Relaxed surfaces of Co3Rh2Pd4 (C2/m)

Miller indices refer to the conventional cell with roughly a = 4.7 Å, b = 8.1 Å, c = 6.7 Å, beta = 103.4°. A slab's termination, or an adsorbate's site, needn't be the most stable one. Unless it was free, the lattice is the bulk crystal's, which may come from another functional.

A (001) slab (6 Co, 8 Pd and 4 Rh atoms, net moment 19.9 μB), relaxed in r2SCAN:
18
Lattice="4.6514 0 0 2.3257 4.0823 0 0 0 25.0165" pbc="T T F"
Pd 2.262 1.361 7.165
Pd 4.588 2.721 7.165
Rh 4.591 0 7.325
Co 2.952 0 9.248
Co 5.355 1.347 9.26
Co 3.029 2.736 9.26
Rh 1.408 0 11.285
Pd 3.738 1.352 11.347
Pd 6.064 2.73 11.347
Rh 2.981 0 13.731
Pd 5.302 1.352 13.669
Pd 2.976 2.73 13.669
Co 1.437 0 15.769
Co 3.686 1.347 15.757
Co 6.011 2.736 15.757
Rh 4.449 0 17.692
Pd 2.127 1.361 17.852
Pd 4.453 2.721 17.852

A (001) slab with O added as an adsorbate (18 Co, 1 O, 24 Pd and 12 Rh atoms, net moment 58.5 μB), relaxed in r2SCAN with the first 27 atoms held:
55
Lattice="6.9771 4.0823 0 -6.9771 4.0823 0 0 0 25.0165" pbc="T T F"
Pd 2.262 1.361 5.915
Pd -0.064 2.721 5.915
Pd 4.588 2.721 5.915
Pd -0.064 5.444 5.915
Pd 4.588 5.444 5.915
Pd 2.262 6.803 5.915
Rh -2.386 4.082 6.075
Rh 2.266 4.082 6.075
Rh 6.917 4.082 6.075
Co 0.703 1.347 8.01
Co -1.622 2.736 8.01
Co 3.029 2.736 8.01
Co -4.025 4.082 7.998
Co 0.626 4.082 7.998
Co 5.278 4.082 7.998
Co -1.622 5.429 8.01
Co 3.029 5.429 8.01
Co 0.703 6.818 8.01
Rh -5.569 4.082 10.035
Rh -0.918 4.082 10.035
Rh 3.733 4.082 10.035
Pd -0.913 1.352 10.097
Pd -3.239 2.73 10.097
Pd 1.413 2.73 10.097
Pd -3.239 5.434 10.097
Pd 1.413 5.434 10.097
Pd -0.913 6.813 10.097
Pd 0.659 1.358 12.431
Pd -1.667 2.72 12.435
Pd 2.983 2.729 12.41
Pd -1.669 5.435 12.424
Pd 2.981 5.438 12.402
Pd 0.66 6.811 12.41
Rh -3.995 4.085 12.487
Rh 0.656 4.075 12.47
Rh 5.312 4.083 12.463
Co -0.918 1.25 14.529
Co -3.302 2.731 14.489
Co 1.383 2.771 14.522
Co -5.576 4.073 14.544
Co -0.839 4.09 14.508
Co 3.774 4.106 14.493
Co -3.309 5.447 14.495
Co 1.38 5.401 14.495
Co -0.903 6.884 14.5
Rh -2.498 4.11 16.376
Rh 2.167 4.114 16.445
Pd 4.485 2.744 16.552
Rh 6.8 4.069 16.606
Pd -0.165 5.475 16.576
Pd 4.469 5.463 16.583
Pd 2.174 6.793 16.604
Pd 2.205 1.368 16.682
Pd -0.196 2.79 16.668
O 0.502 1.248 17.876

A (001) slab with O added as an adsorbate (18 Co, 1 O, 24 Pd and 12 Rh atoms, net moment 58.6 μB), relaxed in r2SCAN with the first 27 atoms held:
55
Lattice="6.9771 4.0823 0 -6.9771 4.0823 0 0 0 25.0165" pbc="T T F"
Pd 2.262 1.361 5.915
Pd -0.064 2.721 5.915
Pd 4.588 2.721 5.915
Pd -0.064 5.444 5.915
Pd 4.588 5.444 5.915
Pd 2.262 6.803 5.915
Rh -2.386 4.082 6.075
Rh 2.266 4.082 6.075
Rh 6.917 4.082 6.075
Co 0.703 1.347 8.01
Co -1.622 2.736 8.01
Co 3.029 2.736 8.01
Co -4.025 4.082 7.998
Co 0.626 4.082 7.998
Co 5.278 4.082 7.998
Co -1.622 5.429 8.01
Co 3.029 5.429 8.01
Co 0.703 6.818 8.01
Rh -5.569 4.082 10.035
Rh -0.918 4.082 10.035
Rh 3.733 4.082 10.035
Pd -0.913 1.352 10.097
Pd -3.239 2.73 10.097
Pd 1.413 2.73 10.097
Pd -3.239 5.434 10.097
Pd 1.413 5.434 10.097
Pd -0.913 6.813 10.097
Pd 0.65 1.354 12.44
Pd -1.667 2.726 12.402
Pd 2.981 2.724 12.408
Pd -1.667 5.438 12.402
Pd 2.981 5.441 12.408
Pd 0.65 6.81 12.44
Rh -3.989 4.082 12.49
Rh 0.661 4.082 12.458
Rh 5.296 4.082 12.472
Co -1.017 1.322 14.508
Co -3.253 2.708 14.494
Co 1.435 2.823 14.52
Co -5.525 4.082 14.508
Co -0.835 4.082 14.473
Co 3.718 4.082 14.521
Co 1.435 5.342 14.52
Co -3.253 5.457 14.494
Co -1.017 6.843 14.508
Rh -2.505 4.082 16.385
Rh 6.81 4.082 16.42
Pd 2.137 1.343 16.583
Pd -0.191 2.715 16.552
Rh 2.066 4.082 16.608
Pd -0.191 5.449 16.552
Pd 2.137 6.822 16.583
Pd 4.483 2.666 16.675
Pd 4.483 5.498 16.675
O 3.504 4.082 17.85
